Relaxed surfaces of Hf3Co4Ge2Si2 (Immm)

Miller indices refer to the conventional cell with roughly a = 3.8 Å, b = 6.5 Å, c = 12.8 Å. A slab's termination, or an adsorbate's site, needn't be the most stable one. Unless it was free, the lattice is the bulk crystal's, which may come from another functional.

A (001) slab (8 Co, 4 Ge, 6 Hf and 4 Si atoms, net moment 4.4 μB), relaxed in r2SCAN with the first 8 atoms held:
22
Lattice="3.7852 0 0 0 6.4439 0 0 0 26.0599" pbc="T T F"
Si 1.893 3.222 11.108
Co 0 1.949 11.578
Co 0 4.495 11.578
Hf 1.893 0 12.2
Ge 0 1.298 13.86
Hf 1.893 3.222 13.86
Ge 0 5.146 13.86
Hf 1.893 0 15.52
Ge 1.893 1.934 7.425
Ge 1.893 4.51 7.425
Hf 0 0 7.7
Hf 0 3.222 9.085
Co 1.893 1.273 9.781
Co 1.893 5.171 9.781
Si 0 0 10.318
Co 0 1.953 16.132
Co 0 4.491 16.132
Si 1.893 3.222 16.545
Si 0 0 17.592
Co 1.893 1.33 17.889
Co 1.893 5.114 17.889
Hf 0 3.222 18.46

A (121) slab (20 Co, 10 Ge, 15 Hf and 10 Si atoms, net moment 3.4 μB), relaxed in r2SCAN:
55
Lattice="7.3764 0 0 -2.6194 8.7295 0 0 0 26.0061" pbc="T T F"
Si 5.005 1.276 7.738
Ge 1.406 2.411 7.738
Co 1.802 7.869 7.66
Co -0.851 2.969 8.101
Hf 0.807 5.059 8.075
Ge 3.457 6.297 8.054
Hf 0.025 0.075 8.358
Co -1.673 5.717 8.443
Hf 3.803 3.559 8.586
Si -0.264 7.467 8.683
Co 2.979 0.976 8.765
Co 5.338 1.814 9.973
Si 6.02 4.06 10.066
Ge 2.342 5.132 10.342
Hf 1.922 7.901 10.261
Co 0.08 5.862 10.418
Hf 1 2.776 10.557
Co -0.723 8.428 10.763
Ge 7.015 0.419 10.91
Hf 4.794 6.345 10.866
Si 3.329 1.474 11.083
Co 4.002 3.704 11.256
Co -1.073 4.563 12.325
Si -0.427 6.793 12.491
Hf 5.49 1.924 12.692
Ge 3.264 7.837 12.793
Co 1.018 8.595 12.817
Hf 1.942 5.507 13.003
Co 2.867 2.418 13.189
Ge 0.621 3.176 13.213
Hf 1.014 0.359 13.314
Si 4.312 4.221 13.515
Co 4.958 6.45 13.681
Co -0.118 7.309 14.75
Si 3.175 0.809 14.923
Ge -0.511 1.864 15.096
Hf -0.91 4.668 15.14
Co 4.607 2.585 15.243
Hf 2.884 8.237 15.45
Co 3.804 5.152 15.588
Hf 1.963 3.112 15.745
Ge 1.543 5.881 15.664
Si 5.241 6.953 15.94
Co 1.166 0.469 16.033
Co 3.525 1.308 17.242
Si 4.148 3.547 17.324
Hf 0.082 7.454 17.42
Hf 6.479 2.209 17.648
Co 5.558 5.297 17.563
Hf 3.078 5.954 17.932
Co 4.735 8.045 17.905
Ge 0.428 4.717 17.952
Si 1.499 1.008 18.268
Co 2.083 3.144 18.346
Ge 2.479 8.603 18.268

A (011) slab (8 Co, 4 Ge, 6 Hf and 4 Si atoms, net moment 8.3 μB), relaxed in r2SCAN:
22
Lattice="3.7852 0 0 1.8926 7.1295 0 0 0 25.0818" pbc="T T F"
Hf 1.893 4.284 7.726
Ge 3.785 6.154 7.665
Co 1.893 1.324 7.934
Si 3.785 2.488 8.465
Co 3.785 4.521 9.544
Hf 1.893 7.038 9.535
Co 1.893 2.62 9.814
Si 1.893 4.693 10.948
Ge 1.893 0.852 11.381
Hf 3.785 2.928 11.793
Co 3.785 5.678 11.819
Co 1.893 4.364 13.263
Hf 1.893 7.113 13.289
Ge 1.893 2.06 13.701
Si 3.785 5.348 14.134
Co 1.893 0.292 15.268
Hf 3.785 3.004 15.547
Co 1.893 5.521 15.538
Si 3.785 0.424 16.616
Co 1.893 1.588 17.148
Ge 1.893 3.887 17.417
Hf 3.785 5.757 17.355

A (015) slab (20 Co, 10 Ge, 15 Hf and 10 Si atoms, net moment 10.7 μB), relaxed in r2SCAN:
55
Lattice="3.7852 0 0 1.8926 17.3197 0 0 0 25.8876" pbc="T T F"
Ge 1.893 16.143 7.469
Co 1.893 9.932 7.656
Hf 1.893 4.714 7.969
Si 1.893 7.593 7.972
Si 3.785 11.242 8.265
Hf 1.893 0.52 8.382
Co 3.785 6.437 8.384
Co 1.893 12.423 8.519
Ge 3.785 2.532 8.629
Hf 3.785 14.451 8.57
Co 3.785 8.803 8.731
Co 1.893 15.962 9.908
Ge 3.785 4.754 9.961
Hf 1.893 10.387 10.185
Co 3.785 12.346 10.385
Si 1.893 13.714 10.423
Hf 1.893 6.59 10.667
Co 3.785 1.024 10.788
Hf 1.893 2.946 10.863
Si 3.785 16.945 10.85
Ge 3.785 8.474 11.162
Co 3.785 14.673 11.335
Ge 3.785 10.855 12.209
Co 3.785 4.632 12.257
Si 3.785 2.362 12.723
Hf 1.893 16.282 12.665
Co 1.893 0.957 12.751
Hf 1.893 12.649 12.944
Co 3.785 7.021 13.137
Si 1.893 5.616 13.165
Hf 1.893 9.016 13.222
Co 1.893 3.346 13.631
Ge 3.785 14.443 13.679
Co 3.785 10.625 14.553
Ge 3.785 16.824 14.726
Hf 3.785 5.032 15.025
Si 3.785 8.353 15.037
Co 1.893 6.954 15.099
Hf 3.785 1.388 15.221
Si 1.893 11.584 15.465
Co 3.785 12.952 15.502
Hf 1.893 14.911 15.702
Ge 1.893 3.224 15.927
Co 1.893 9.336 15.979
Co 3.785 16.495 17.157
Ge 1.893 5.447 17.258
Hf 3.785 10.847 17.317
Co 1.893 12.875 17.368
Co 1.893 1.542 17.504
Hf 3.785 7.458 17.505
Si 3.785 14.055 17.623
Si 3.785 0.385 17.915
Hf 3.785 3.264 17.918
Co 1.893 15.366 18.231
Ge 1.893 9.155 18.418
